Relaxed structures from a DFT study of randomly placed Sc atoms on Si sites in ScSi (Cmcm); 6.2 per 100 lattice sites, or 12% of the Si sites

They can include metastable forms, forms that only their symmetry keeps from distorting, and reference structures, such as a clean host or a free molecule. Many lattices were held, and may come from another functional. Learned potentials proposed many of the starting structures, and made any amorphous part.

A periodic cell (108 Sc and 84 Si atoms), relaxed in PBEsol with the lattice free:
192
Lattice="-13.6697 5.0174 0.0002 -3.8744 -9.9473 -11.3206 -3.887 -9.9828 11.3592" pbc="T T T"
Sc -7.866 -8.594 -10.342
Si -15.61 -5.707 -10.335
Si -9.852 -9.202 -8.463
Sc -13.685 -6.364 -8.524
Sc -9.802 -6.387 -8.496
Sc -5.857 -6.39 -8.455
Sc -17.641 -6.324 -8.473
Si -15.664 -4.125 -8.516
Sc -7.852 -11.132 -8.406
Si -13.73 -9.17 -8.424
Si -5.863 -9.133 -8.441
Sc -13.737 -3.507 -6.781
Sc -9.686 -3.5 -6.828
Si -3.899 -5.786 -6.651
Si -5.86 -10.703 -6.561
Sc -3.866 -8.551 -6.582
Sc -7.841 -8.528 -6.577
Si -7.824 -5.757 -6.642
Si -15.632 -5.71 -6.615
Si -11.745 -5.718 -6.622
Sc -14.19 -10.947 -6.465
Si -9.804 -10.667 -6.509
Sc -11.778 -8.523 -6.543
Sc -15.72 -8.421 -6.54
Sc -5.754 -13.465 -6.218
Sc -11.553 -1.087 -5.275
Si -3.8 -4.176 -4.851
Sc -5.873 -6.342 -4.785
Si -7.872 -4.138 -4.762
Sc -15.534 -1.372 -4.847
Sc -11.762 -11.348 -4.653
Sc -7.805 -11.314 -4.726
Si -9.786 -9.059 -4.688
Si -5.83 -9.104 -4.743
Sc -17.556 -6.29 -4.688
Sc -13.66 -6.336 -4.694
Sc -9.77 -6.307 -4.744
Si -15.51 -4.144 -4.713
Sc -11.802 -3.895 -4.695
Si -7.808 -14.14 -4.561
Si -13.671 -9.098 -4.631
Si -17.54 -9.046 -4.495
Sc -15.681 -11.031 -4.221
Sc -5.708 -3.525 -3.085
Si -10.085 -0.629 -3.069
Si -3.83 -5.798 -3.023
Sc -12.989 -0.984 -3.002
Si -9.748 -10.69 -2.904
Si -5.858 -10.719 -2.862
Sc -3.876 -8.578 -2.866
Sc -7.78 -8.501 -2.899
Si -7.797 -5.645 -2.862
Sc -1.731 -3.889 -2.941
Sc -9.769 -13.527 -2.772
Sc -11.684 -8.496 -2.772
Si -15.603 -5.762 -2.813
Si -11.672 -5.728 -2.785
Sc -9.787 -3.437 -2.779
Si -7.81 -15.749 -2.717
Sc -5.889 -13.499 -2.679
Sc -17.584 -13.442 -2.665
Si -13.568 -10.642 -2.665
Sc -15.564 -8.475 -2.651
Si -17.678 -10.648 -2.645
Sc -13.72 -3.764 -2.578
Sc -13.507 -13.448 -2.526
Sc -15.371 -1.462 -1.332
Sc -8.137 -1.032 -1.334
Sc -7.888 -11.383 -1.14
Sc -5.796 -6.406 -1.14
Si -3.809 -4.363 -1.105
Sc -11.516 -11.365 -1.007
Sc -15.656 -11.345 -1.035
Si -5.862 -9.2 -1.007
Si -9.671 -9.136 -0.968
Sc -17.531 -6.36 -1.036
Si -13.307 0.761 -1.042
Sc -13.655 -16.372 -0.885
Sc -9.743 -16.37 -0.867
Si -7.835 -14.173 -0.882
Si -15.572 -14.136 -0.887
Si -13.57 -9.094 -0.855
Sc -13.63 -6.363 -0.853
Sc -9.68 -6.368 -0.887
Si -15.686 -4.197 -0.886
Sc -7.556 -3.843 -0.86
Si -5.976 0.73 -0.904
Sc -10.31 0.936 -0.915
Si -11.622 -14.202 -0.839
Si -19.534 -14.082 -0.845
Sc -19.554 -11.327 -0.846
Si -17.58 -9.109 -0.844
Si -11.629 -4.287 -0.841
Sc -13.56 3.604 -0.843
Sc -4.117 -1.528 -0.744
Sc -11.634 -1.597 -0.554
Sc -1.728 -3.47 0.494
Si -9.602 -10.761 0.94
Sc -11.563 -8.575 0.943
Sc -3.314 -6.089 0.915
Si -7.672 -5.801 0.938
Si -2.03 -0.757 0.944
Sc -7.837 -18.518 1.024
Si -11.672 -15.824 1.007
Si -7.838 -15.763 1.009
Si -15.626 -15.74 0.979
Sc -13.62 -13.796 1
Sc -5.87 -13.792 0.977
Sc -17.531 -13.52 0.989
Sc -9.708 -13.535 1.003
Sc -13.582 -10.966 0.957
Sc -5.998 -10.992 0.958
Si -17.501 -10.748 0.963
Sc -3.99 -8.862 0.969
Sc -15.59 -8.546 0.958
Sc -7.725 -8.548 0.961
Si -15.63 -5.794 0.985
Si -11.648 -5.847 1.001
Sc -5.474 -4.035 1.001
Sc -13.672 -3.577 0.963
Sc -6.439 -1.22 1.017
Si -13.897 -0.764 0.962
Si -9.544 -0.816 1.04
Sc -7.903 1.466 1.006
Sc -9.719 -3.597 1.148
Sc -12.003 1.515 1.279
Sc -11.86 -1.427 2.58
Si -13.543 -9.064 2.743
Si -11.637 -14.202 2.841
Sc -19.515 -11.339 2.826
Si -17.561 -9.123 2.777
Sc -9.657 -6.415 2.835
Sc -13.618 -6.335 2.829
Si -15.627 -4.181 2.848
Si -7.557 -4.225 2.784
Si -15.613 -14.184 2.856
Si -7.806 -14.184 2.871
Sc -15.647 -11.377 2.941
Sc -11.486 -11.39 2.862
Si -9.667 -9.165 2.852
Si -5.846 -9.209 2.897
Si -11.688 -4.217 2.851
Sc -3.367 -4.028 2.85
Sc -17.5 -6.354 2.974
Sc -5.744 -6.414 2.993
Si -13.977 0.85 2.951
Sc -7.886 -11.4 3.059
Sc -7.999 -1.462 3.248
Sc -15.394 -1.509 3.285
Si -13.485 -10.65 4.488
Sc -9.532 -3.807 4.506
Sc -5.824 -13.509 4.63
Si -17.596 -10.685 4.595
Sc -15.548 -8.46 4.555
Sc -11.629 -8.498 4.675
Si -15.528 -5.708 4.746
Si -11.657 -5.731 4.733
Sc -13.646 -3.548 4.669
Sc -9.748 -13.554 4.752
Si -9.787 -10.709 4.783
Si -5.843 -10.736 4.766
Sc -7.751 -8.556 4.771
Sc -3.889 -8.544 4.762
Si -7.714 -5.832 4.798
Sc -5.836 -3.583 4.841
Si -3.84 -5.706 4.865
Si -13.404 -0.8 4.925
Si -17.52 -9.164 6.418
Si -13.589 -9.032 6.441
Sc -7.877 -11.36 6.488
Sc -17.492 -6.306 6.48
Sc -11.78 -11.316 6.612
Si -9.741 -9.105 6.609
Sc -13.61 -6.259 6.649
Si -15.557 -4.073 6.631
Sc -11.473 -3.865 6.593
Si -5.842 -9.211 6.688
Sc -9.709 -6.375 6.663
Sc -5.827 -6.397 6.694
Si -7.874 -4.209 6.69
Sc -15.59 -1.325 6.744
Sc -15.652 -8.303 8.078
Sc -11.745 -8.467 8.411
Si -9.77 -10.705 8.465
Si -11.665 -5.669 8.534
Si -15.655 -5.628 8.498
Sc -5.946 -11.042 8.605
Sc -7.84 -8.581 8.568
Sc -3.916 -8.571 8.556
Si -7.778 -5.804 8.58
Sc -13.67 -6.18 10.391
Si -5.871 -9.188 10.462

A periodic cell (108 Sc and 84 Si atoms), relaxed in PBEsol with the lattice free:
192
Lattice="0.0011 0.0293 15.0444 -13.7127 4.9794 0.0089 -5.8873 -14.9661 -0.0291" pbc="T T T"
Sc -9.818 -10.695 0.526
Sc -11.701 -8.439 0.576
Si -13.651 -10.777 0.831
Sc -15.684 -8.602 0.893
Sc -9.769 -3.781 0.945
Sc -13.801 -0.98 0.851
Sc -9.885 -0.974 0.906
Sc -11.772 1.333 0.918
Sc -7.857 1.413 0.919
Sc -5.8 -13.596 0.964
Si -7.821 -5.79 1
Si -11.856 -5.745 0.955
Si -3.85 -5.702 1.048
Sc -1.984 -3.561 1.016
Si -5.99 -0.781 0.969
Si -1.908 -0.808 0.989
Sc -3.945 1.291 0.965
Si -11.658 4.105 0.973
Si -5.888 -10.795 1.097
Sc -7.705 -8.555 1.074
Si -15.669 -5.746 1.067
Sc -13.713 -3.774 1.062
Sc -4.025 -8.523 1.292
Sc -6.043 -3.512 1.266
Si -7.788 -14.155 2.757
Si -17.546 -9.221 2.831
Si -9.944 -9.228 2.819
Sc -13.426 -9.042 2.781
Sc -9.871 -6.43 2.795
Sc -3.952 -1.395 2.773
Si -5.931 0.764 2.847
Sc -13.626 3.569 2.817
Sc -11.759 -11.452 2.9
Sc -15.587 -11.359 2.852
Sc -7.901 -11.373 2.888
Sc -17.609 -6.431 2.935
Sc -5.894 -6.403 2.908
Sc -13.733 -6.226 2.907
Si -15.68 -4.209 2.922
Si -11.74 -4.192 2.86
Si -7.927 -4.243 2.924
Si -3.951 -4.18 2.908
Si -13.73 0.766 2.864
Si -9.778 0.793 2.867
Si -5.938 -9.207 2.973
Sc -15.748 -1.41 3.014
Sc -11.8 -1.404 3.047
Sc -7.802 -1.433 2.977
Sc -5.845 -13.588 4.637
Si -1.863 -0.798 4.576
Sc -3.871 1.394 4.554
Si -5.915 -10.815 4.736
Si -9.845 -10.743 4.742
Sc -7.942 -8.596 4.716
Sc -3.937 -8.593 4.731
Si -11.754 -5.756 4.723
Si -7.932 -5.843 4.708
Sc -5.95 -3.608 4.715
Sc -1.952 -3.581 4.721
Sc -13.689 -3.548 4.681
Sc -9.848 -3.546 4.681
Si -9.797 -0.753 4.738
Si -5.881 -0.745 4.727
Sc -7.86 1.417 4.741
Si -11.718 4.186 4.742
Si -13.7 -10.724 4.783
Sc -15.681 -8.587 4.789
Si -15.651 -5.79 4.763
Si -3.954 -5.798 4.759
Si -13.742 -0.739 4.757
Sc -11.759 1.415 4.751
Sc -11.651 -8.534 4.947
Sc -3.743 -1.447 6.239
Si -7.834 -14.198 6.442
Si -5.933 -9.179 6.531
Sc -17.613 -6.382 6.531
Sc -13.673 -6.368 6.533
Sc -5.954 -6.393 6.538
Si -7.967 -4.217 6.513
Si -3.961 -4.154 6.537
Si -15.626 -4.142 6.528
Sc -15.671 -11.354 6.618
Sc -7.886 -11.384 6.556
Si -17.673 -9.178 6.569
Si -13.715 -9.15 6.632
Sc -9.872 -6.384 6.581
Si -11.766 -4.156 6.58
Sc -15.658 -1.37 6.566
Sc -11.78 -1.362 6.585
Sc -7.873 -1.405 6.602
Si -13.719 0.831 6.618
Si -9.819 0.817 6.601
Sc -13.734 3.599 6.596
Sc -11.772 -11.242 6.733
Si -9.77 -9.162 6.685
Sc -5.775 0.807 6.863
Si -5.878 -10.846 8.305
Sc -3.889 -8.558 8.288
Si -3.91 -5.776 8.313
Si -15.593 -5.738 8.328
Sc -6.045 -3.854 8.324
Sc -5.95 -13.604 8.43
Sc -9.433 -13.44 8.419
Sc -15.727 -8.554 8.401
Si -7.968 -5.822 8.4
Sc -13.707 -3.559 8.45
Sc -9.852 -3.559 8.426
Sc -2.006 -3.567 8.416
Si -13.766 -10.688 8.503
Si -9.778 -10.726 8.523
Sc -7.824 -8.585 8.481
Sc -11.735 -8.544 8.55
Si -11.794 -5.746 8.474
Si -2.056 -0.85 8.457
Si -13.742 -0.779 8.461
Si -9.855 -0.773 8.462
Sc -11.772 1.403 8.457
Sc -8.1 1.538 8.496
Si -11.792 4.186 8.457
Sc -5.138 -1.361 8.567
Sc -17.482 -6.456 9.945
Sc -5.842 -6.461 9.977
Si -5.744 -9.329 10.093
Sc -5.742 0.923 10.119
Si -15.693 -4.17 10.237
Si -4.014 -4.116 10.16
Sc -15.739 -11.356 10.272
Sc -7.788 -11.426 10.271
Sc -11.771 -11.156 10.334
Si -17.692 -9.195 10.292
Si -13.822 -9.074 10.295
Sc -9.885 -6.391 10.343
Sc -13.784 -6.319 10.35
Si -7.982 -4.286 10.257
Sc -15.779 -1.36 10.284
Sc -7.883 -1.361 10.297
Si -13.749 0.844 10.267
Si -9.85 0.807 10.334
Sc -13.743 3.596 10.327
Si -7.824 -14.204 10.399
Si -11.774 -4.15 10.351
Sc -11.804 -1.357 10.37
Si -9.697 -9.148 10.472
Sc -3.702 -1.406 10.753
Sc -6.051 -3.404 11.798
Sc -4.049 -8.361 11.879
Si -13.844 -10.699 12.09
Sc -7.336 -8.98 12.053
Sc -11.916 -8.536 12.15
Si -4.255 -5.647 12.051
Sc -13.787 -3.514 12.147
Sc -2.028 -3.537 12.065
Si -13.855 -0.702 12.132
Sc -5.226 -10.976 12.165
Sc -15.788 -8.519 12.177
Si -15.897 -5.72 12.151
Si -11.798 -5.743 12.224
Si -9.774 -0.778 12.198
Si -5.875 -0.659 12.197
Sc -11.795 1.423 12.16
Sc -7.888 1.445 12.184
Si -11.748 4.179 12.211
Sc -5.868 -13.746 12.252
Si -9.699 -10.825 12.292
Sc -7.592 -6.032 12.253
Sc -9.776 -3.573 12.289
Sc -9.7 -13.548 12.402
Si -1.842 -0.794 12.381
Sc -9.377 -8.598 13.604
Sc -11.97 -11.43 13.779
Sc -11.839 -1.363 13.794
Sc -15.992 -1.016 13.876
Sc -7.517 -11.451 13.993
Sc -15.656 -11.384 14.025
Si -13.806 -9.161 14.018
Sc -7.72 -1.431 13.976
Si -9.79 0.809 14.023
Si -13.821 0.856 14.005
Si -17.618 -9.246 14.12
Sc -13.839 -6.322 14.092
Si -11.86 -4.116 14.085
Sc -16.002 -3.94 14.148
Sc -4.425 -3.938 14.053
Si -5.924 0.81 14.098
Si -7.762 -14.164 14.185
Si -5.582 -9.277 14.192
Sc -9.901 -6.093 14.232
Si -7.601 -4.193 14.152
Sc -3.917 -1.157 14.182
Sc -13.641 3.594 14.183
Sc -5.716 -6.557 14.388
Sc -17.541 -6.543 14.495

A periodic cell (108 Sc and 84 Si atoms), relaxed in PBEsol with the lattice free:
192
Lattice="0.0231 9.9996 -11.1527 -0.0299 -9.9753 -11.1305 -15.8833 -0.0425 -0.0052" pbc="T T T"
Si -13.911 -0.757 -21.34
Si -2.051 -0.802 -21.24
Sc -15.883 -1.421 -19.472
Sc -11.96 -1.381 -19.511
Si -13.908 0.812 -19.458
Si -9.918 0.819 -19.505
Si -1.992 0.805 -19.454
Si -5.966 0.793 -19.362
Sc -3.937 -1.429 -19.296
Sc -7.894 -1.205 -19.051
Sc -10.033 -3.495 -17.748
Sc -5.926 -3.512 -17.671
Sc -13.95 -3.603 -17.597
Si -13.91 -0.834 -17.641
Si -1.907 -0.8 -17.606
Si -10.048 -0.69 -17.63
Sc -11.928 1.41 -17.635
Sc -3.938 1.412 -17.596
Sc -0.013 1.374 -17.644
Sc -2 -3.6 -17.546
Sc -7.959 1.487 -17.531
Si -5.891 -0.756 -17.433
Si -0.126 5.672 -15.952
Sc -8.099 -1.388 -15.892
Sc -3.803 -1.413 -15.884
Sc -14.005 3.508 -15.929
Sc -2.003 3.516 -15.864
Si -8.003 -4.188 -15.84
Si -3.998 -4.16 -15.77
Si -11.934 -4.145 -15.771
Sc -15.884 -1.438 -15.755
Sc -11.917 -1.388 -15.781
Si -13.932 0.744 -15.805
Si -1.958 0.773 -15.758
Si -3.969 5.734 -15.796
Si -15.894 -4.222 -15.731
Si -9.954 0.833 -15.707
Si -5.906 0.926 -15.742
Sc -9.942 3.567 -15.694
Sc -5.962 3.646 -15.716
Sc -8.129 6.012 -15.402
Sc -14.284 6.125 -14.152
Si -7.98 -5.73 -13.969
Sc -5.906 -1.021 -14.014
Sc -12.026 1.358 -13.993
Si -0.098 4.073 -13.997
Sc -1.94 6.326 -13.976
Si -15.864 -5.825 -13.906
Si -11.924 -5.74 -13.919
Si -3.97 -5.743 -13.943
Sc -6.009 -3.787 -13.907
Sc -13.899 -3.611 -13.909
Sc -2.009 -3.599 -13.907
Sc -9.912 -3.545 -13.912
Si -13.908 -0.851 -13.935
Si -1.999 -0.839 -13.897
Si -9.915 -0.733 -13.875
Sc -7.823 1.339 -13.947
Sc -3.925 1.336 -13.87
Sc -0.006 1.338 -13.921
Si -12.303 4.098 -13.949
Si -3.856 4.097 -13.941
Si -7.848 4.023 -13.702
Sc -5.772 6.195 -13.69
Sc -10.093 6.823 -13.49
Sc -10.281 3.98 -12.272
Sc -12.47 6.112 -12.181
Sc -2.415 -9.083 -12.09
Sc -13.9 -6.379 -12.055
Sc -5.949 -6.398 -12.092
Sc -9.921 -6.327 -12.096
Sc -1.975 -6.213 -12.07
Si -15.873 -4.218 -12.068
Si -11.903 -4.169 -12.06
Sc -15.878 -1.464 -12.078
Sc -11.905 -1.402 -12.074
Si -13.899 0.705 -12.077
Sc -5.709 3.429 -12.061
Sc -1.91 3.482 -12.063
Si -7.977 5.9 -12.098
Si -13.957 -9.166 -12.03
Si -9.835 -9.045 -12.048
Si -7.962 -4.194 -12.029
Si -4.008 -4.213 -12.049
Si -5.905 0.67 -11.997
Si -1.948 0.725 -12.045
Sc -14.064 3.447 -12.039
Si -3.768 5.623 -12.037
Si 0.013 5.746 -12.027
Sc -3.809 8.362 -12.05
Sc -0.088 8.567 -11.971
Sc -3.863 -1.464 -11.934
Sc -8.003 -1.419 -11.928
Sc -9.872 1.137 -11.926
Sc -11.7 8.945 -11.881
Sc -8.02 4 -10.284
Si -12.157 4.261 -10.266
Sc -5.817 6.079 -10.264
Sc -10.103 6.161 -10.275
Sc -6.081 8.978 -10.255
Sc -11.918 -8.56 -10.162
Sc -7.821 -8.558 -10.195
Si -15.883 -5.823 -10.227
Si -11.903 -5.805 -10.242
Si -7.946 -5.822 -10.225
Si -4.013 -5.805 -10.207
Sc -13.895 -3.641 -10.214
Sc -9.93 -3.647 -10.162
Sc -5.976 -3.624 -10.235
Sc -2.004 -3.626 -10.22
Si -13.903 -0.874 -10.221
Si -9.977 -0.875 -10.183
Si -5.886 -0.889 -10.174
Si -1.921 -0.847 -10.184
Sc -15.871 1.315 -10.235
Sc -3.904 1.311 -10.173
Si -3.787 4.088 -10.179
Sc -1.92 6.36 -10.154
Sc -9.397 8.904 -10.249
Sc -0.039 -8.564 -10.128
Sc -12.094 1.367 -10.124
Si -0.04 4.152 -10.137
Sc -7.758 1.155 -9.97
Sc -14.132 6.427 -9.992
Sc -4.132 -8.542 -9.906
Si -7.955 6.254 -8.675
Si -10.001 0.775 -8.475
Sc -10.316 3.462 -8.516
Sc -13.898 -6.416 -8.392
Sc -9.925 -6.393 -8.354
Sc -2.034 -6.416 -8.435
Si -11.941 -4.251 -8.354
Si -4.016 -4.214 -8.373
Si -0.026 -4.203 -8.399
Sc -15.821 -1.469 -8.378
Si -13.963 0.746 -8.372
Si -1.916 0.795 -8.381
Sc -5.65 3.443 -8.389
Si -12.05 5.768 -8.369
Sc -5.999 -6.384 -8.323
Si -7.917 -4.244 -8.343
Sc -11.951 -1.458 -8.314
Sc -7.907 -1.452 -8.286
Sc -3.922 -1.448 -8.337
Si -5.801 0.677 -8.306
Sc -13.936 3.544 -8.298
Sc -1.935 3.548 -8.27
Si -3.873 5.726 -8.321
Si -0.056 5.762 -8.237
Sc -8.013 4.295 -6.922
Sc -9.924 -3.557 -6.663
Sc -7.955 1.338 -6.735
Si -0.076 -5.873 -6.624
Sc -2.036 -3.656 -6.585
Sc -13.987 -3.643 -6.568
Si -1.881 -0.834 -6.625
Si -9.938 -0.723 -6.609
Sc -11.958 1.435 -6.613
Si -11.948 -5.789 -6.507
Si -3.999 -5.821 -6.517
Sc -5.944 -3.609 -6.473
Si -13.9 -0.81 -6.51
Sc -15.857 1.352 -6.511
Sc -3.871 1.351 -6.52
Si -11.929 4.218 -6.471
Si -3.891 4.165 -6.451
Si -7.968 -5.695 -6.404
Si -5.891 -0.849 -6.43
Si -15.871 4.133 -6.422
Sc -3.679 -1.54 -4.894
Si -6.055 1.007 -4.87
Sc -0.036 -1.48 -4.77
Sc -11.777 -1.154 -4.824
Sc -8.079 -1.105 -4.768
Si -9.935 0.961 -4.783
Si -1.92 0.737 -4.682
Si -13.884 0.761 -4.655
Sc -5.942 3.706 -4.705
Sc -13.874 3.595 -4.624
Sc -1.937 3.564 -4.57
Sc -9.96 3.683 -4.641
Sc -11.838 -4.055 -4.493
Sc -4.055 1.561 -3.181
Sc -5.66 -0.886 -3.123
Si -1.936 -0.875 -2.865
Sc -7.875 1.511 -2.907
Si -9.961 -0.494 -2.84
Sc -15.861 1.338 -2.828
Sc -11.896 1.503 -2.813
Sc -13.688 -1.103 -2.737
Sc -7.819 -1.368 -1.507
Si -5.65 0.779 -1.025

A periodic cell (96 Sc and 96 Si atoms), relaxed in PBEsol with the lattice free:
192
Lattice="-13.7952 4.9179 -0.0008 -3.941 -9.8329 -10.9351 -3.9409 -9.8358 10.9377" pbc="T T T"
Sc -7.882 -8.461 -10.024
Si -15.765 -5.714 -10.025
Sc -7.883 -11.205 -8.202
Si -13.795 -9.034 -8.201
Si -9.854 -9.034 -8.201
Si -5.913 -9.035 -8.201
Sc -17.737 -6.288 -8.202
Sc -13.795 -6.288 -8.202
Sc -9.854 -6.288 -8.202
Si -15.766 -4.117 -8.202
Sc -5.911 -13.379 -6.377
Si -13.794 -10.632 -6.379
Si -9.852 -10.632 -6.379
Si -5.911 -10.632 -6.379
Sc -15.765 -8.461 -6.378
Sc -11.823 -8.461 -6.378
Sc -7.882 -8.461 -6.378
Sc -3.941 -8.461 -6.378
Si -15.765 -5.715 -6.379
Si -11.824 -5.715 -6.379
Si -7.882 -5.715 -6.38
Si -3.941 -5.715 -6.379
Sc -13.794 -3.544 -6.379
Sc -9.853 -3.544 -6.379
Si -7.883 -13.952 -4.554
Sc -15.766 -11.205 -4.556
Sc -11.824 -11.205 -4.556
Sc -7.883 -11.206 -4.556
Si -17.736 -9.034 -4.555
Si -13.795 -9.034 -4.555
Si -9.854 -9.035 -4.555
Si -5.913 -9.035 -4.555
Sc -17.737 -6.288 -4.556
Sc -13.795 -6.288 -4.556
Sc -9.854 -6.288 -4.557
Sc -5.913 -6.289 -4.557
Si -15.766 -4.117 -4.556
Si -11.825 -4.117 -4.556
Si -7.884 -4.117 -4.556
Si -3.942 -4.118 -4.556
Sc -15.766 -1.371 -4.557
Sc -11.825 -1.371 -4.557
Si -7.881 -15.55 -2.732
Sc -13.794 -13.378 -2.732
Sc -9.852 -13.379 -2.732
Sc -5.911 -13.379 -2.732
Si -17.735 -10.632 -2.733
Si -13.794 -10.632 -2.733
Si -9.852 -10.632 -2.733
Si -5.911 -10.633 -2.733
Sc -15.764 -8.461 -2.732
Sc -11.823 -8.461 -2.732
Sc -7.882 -8.461 -2.733
Sc -3.941 -8.462 -2.732
Si -15.765 -5.715 -2.734
Si -11.823 -5.715 -2.734
Si -7.882 -5.715 -2.734
Si -3.941 -5.716 -2.734
Sc -13.794 -3.544 -2.733
Sc -9.853 -3.544 -2.733
Sc -5.912 -3.544 -2.733
Sc -1.97 -3.545 -2.733
Si -13.794 -0.798 -2.734
Si -9.853 -0.798 -2.735
Si -5.912 -0.798 -2.735
Sc -11.824 1.373 -2.734
Sc -13.795 -16.123 -0.91
Sc -9.853 -16.124 -0.91
Si -19.707 -13.952 -0.909
Si -15.766 -13.952 -0.91
Si -11.824 -13.952 -0.909
Si -7.883 -13.953 -0.909
Sc -19.707 -11.206 -0.91
Sc -15.766 -11.206 -0.91
Sc -11.824 -11.206 -0.91
Sc -7.883 -11.206 -0.91
Si -17.736 -9.035 -0.91
Si -13.795 -9.035 -0.91
Si -9.854 -9.035 -0.91
Si -5.912 -9.035 -0.91
Sc -17.737 -6.288 -0.911
Sc -13.795 -6.289 -0.911
Sc -9.854 -6.289 -0.911
Sc -5.913 -6.289 -0.911
Si -15.766 -4.118 -0.911
Si -11.825 -4.118 -0.911
Si -7.883 -4.118 -0.911
Si -3.942 -4.118 -0.911
Sc -15.766 -1.371 -0.912
Sc -11.825 -1.372 -0.912
Sc -7.883 -1.372 -0.912
Sc -3.942 -1.372 -0.912
Si -13.796 0.799 -0.911
Si -9.854 0.799 -0.912
Si -5.913 0.799 -0.912
Sc -13.796 3.546 -0.913
Sc -7.882 -18.297 0.914
Si -15.765 -15.55 0.913
Si -11.823 -15.55 0.913
Si -7.882 -15.55 0.913
Sc -17.735 -13.379 0.914
Sc -13.794 -13.379 0.913
Sc -9.852 -13.379 0.914
Sc -5.911 -13.38 0.914
Si -17.735 -10.633 0.913
Si -13.794 -10.633 0.913
Si -9.852 -10.633 0.913
Si -5.911 -10.633 0.913
Sc -15.764 -8.462 0.913
Sc -11.823 -8.462 0.913
Sc -7.882 -8.462 0.913
Sc -3.94 -8.462 0.913
Si -15.765 -5.715 0.912
Si -11.823 -5.716 0.912
Si -7.882 -5.716 0.912
Si -3.94 -5.716 0.912
Sc -13.794 -3.545 0.912
Sc -9.853 -3.545 0.912
Sc -5.911 -3.545 0.912
Sc -1.97 -3.545 0.912
Si -13.794 -0.798 0.911
Si -9.853 -0.799 0.911
Si -5.912 -0.799 0.911
Si -1.97 -0.799 0.911
Sc -11.824 1.373 0.911
Sc -7.882 1.372 0.911
Sc -9.854 -16.124 2.736
Si -15.766 -13.953 2.736
Si -11.824 -13.953 2.736
Si -7.883 -13.953 2.736
Sc -19.707 -11.206 2.735
Sc -15.766 -11.207 2.735
Sc -11.824 -11.207 2.735
Sc -7.883 -11.207 2.735
Si -17.736 -9.035 2.736
Si -13.795 -9.036 2.736
Si -9.854 -9.036 2.736
Si -5.912 -9.036 2.736
Sc -17.737 -6.289 2.734
Sc -13.795 -6.289 2.734
Sc -9.854 -6.289 2.734
Sc -5.912 -6.29 2.735
Si -15.766 -4.118 2.735
Si -11.824 -4.118 2.735
Si -7.883 -4.119 2.735
Si -3.942 -4.119 2.735
Sc -15.766 -1.372 2.734
Sc -11.825 -1.372 2.734
Sc -7.883 -1.372 2.734
Si -13.795 0.799 2.734
Sc -9.853 -13.38 4.559
Sc -5.911 -13.38 4.559
Si -17.735 -10.633 4.558
Si -13.794 -10.633 4.558
Si -9.852 -10.633 4.558
Si -5.911 -10.634 4.558
Sc -15.765 -8.462 4.558
Sc -11.823 -8.462 4.558
Sc -7.882 -8.463 4.558
Sc -3.94 -8.463 4.558
Si -15.765 -5.716 4.557
Si -11.823 -5.716 4.557
Si -7.882 -5.716 4.557
Si -3.94 -5.717 4.557
Sc -13.794 -3.545 4.558
Sc -9.853 -3.545 4.558
Sc -5.911 -3.545 4.558
Si -13.794 -0.799 4.557
Sc -11.824 -11.207 6.38
Sc -7.883 -11.207 6.38
Si -17.737 -9.036 6.381
Si -13.795 -9.036 6.381
Si -9.854 -9.036 6.381
Si -5.912 -9.036 6.381
Sc -17.737 -6.29 6.38
Sc -13.795 -6.29 6.38
Sc -9.854 -6.29 6.38
Sc -5.912 -6.29 6.38
Si -15.766 -4.119 6.38
Si -11.825 -4.119 6.38
Si -7.883 -4.119 6.38
Sc -15.766 -1.372 6.379
Si -5.911 -10.634 8.203
Sc -11.823 -8.463 8.204
Sc -7.882 -8.463 8.204
Sc -3.94 -8.463 8.204
Si -15.765 -5.716 8.203
Si -11.823 -5.716 8.203
Si -7.882 -5.717 8.203
Sc -13.794 -3.545 8.203
Si -5.912 -9.037 10.026
Sc -13.795 -6.29 10.025
